Relaxed structures: GaSb/Al0.0625Ga0.9375As0.3125Sb0.6875 on GaSb(001)

Each layer is strained to the substrate's lattice, and an alloy is one quasirandom cell.

A superlattice of the two layers (AlAs9Ga47Sb39), relaxed in r2SCAN:
96
Lattice="8.6394 0 0 0 8.6394 0 0 0 35.8539" pbc="T T T"
Ga 0.026 4.425 0.719
Ga 0 8.529 0.676
Ga 4.321 8.623 0.742
Ga 4.29 4.342 0.793
Sb 6.495 8.61 2.25
Sb 6.495 4.348 2.258
Sb 2.14 4.35 2.31
Sb 2.144 8.61 2.251
Ga 2.135 2.146 3.779
Ga 6.503 2.158 3.763
Ga 2.159 6.495 3.838
Ga 6.478 6.481 3.818
Sb 4.322 2.155 5.294
Sb 8.635 2.156 5.337
Sb 4.323 6.485 5.352
Sb 8.634 6.485 5.355
Ga 4.321 0.013 6.864
Ga 8.636 0.004 6.88
Ga 4.319 4.308 6.857
Ga 8.639 4.317 6.873
Sb 2.162 0.006 8.404
Sb 6.476 0.006 8.402
Sb 2.162 4.315 8.403
Sb 6.476 4.315 8.402
Ga 2.16 2.16 9.944
Ga 6.478 2.157 9.937
Ga 2.161 6.481 9.937
Ga 6.477 6.483 9.93
Sb 4.324 2.156 11.472
Sb 8.634 2.155 11.472
Sb 4.324 6.484 11.469
Sb 8.634 6.483 11.472
Ga 4.32 0 13.012
Ga 8.639 0.003 13.018
Ga 4.333 4.32 12.993
Ga 8.625 4.316 12.999
Sb 2.163 4.314 14.494
Sb 2.164 0.004 14.55
Sb 6.475 0.004 14.556
Sb 6.475 4.315 14.555
Ga 2.158 6.448 16.037
Ga 2.175 2.189 16.06
Ga 6.468 2.158 16.107
Ga 6.479 6.48 16.088
Sb 0.025 2.178 17.597
Sb 4.297 2.174 17.645
Sb 0.023 6.461 17.587
Sb 4.294 6.459 17.588
Ga 0.108 8.633 19.08
Ga 4.207 8.607 19.112
Ga 0.008 4.325 19.157
Ga 4.312 4.347 19.188
As 2.143 4.334 20.519
As 6.498 4.345 20.514
As 2.143 8.614 20.522
Sb 6.491 8.62 20.496
Ga 2.151 2.16 21.818
Ga 6.487 2.255 21.87
Ga 2.087 6.464 21.911
Ga 6.563 6.393 21.965
Sb 0.01 2.164 23.361
Sb 4.311 2.176 23.358
As 0.015 6.466 23.35
Sb 4.316 6.458 23.416
Al 0.01 4.431 24.79
Ga 0.001 8.534 24.783
Ga 4.323 0.022 24.897
Ga 4.31 4.291 24.932
Sb 2.127 0.001 26.382
Sb 6.517 0 26.386
Sb 2.123 4.314 26.386
Sb 6.515 4.316 26.399
Ga 2.046 2.174 27.94
Ga 2.16 6.464 27.879
Ga 6.48 6.483 27.91
Ga 6.605 2.154 27.964
As 0.023 2.176 29.404
Sb 4.307 2.166 29.394
Sb 0.018 6.476 29.4
Sb 4.301 6.473 29.408
Ga 0.09 0.102 30.799
Ga 0.01 4.235 30.859
Ga 4.21 8.636 30.904
Ga 4.315 4.324 30.952
As 2.128 4.308 32.248
As 6.515 4.315 32.248
As 2.115 0.012 32.263
Sb 6.506 0.014 32.262
Ga 2.147 2.171 33.583
Ga 2.048 6.464 33.616
Ga 6.484 2.27 33.656
Ga 6.603 6.383 33.679
Sb 0.014 2.18 35.137
Sb 4.299 2.186 35.128
As 0.019 6.453 35.104
Sb 4.31 6.458 35.071
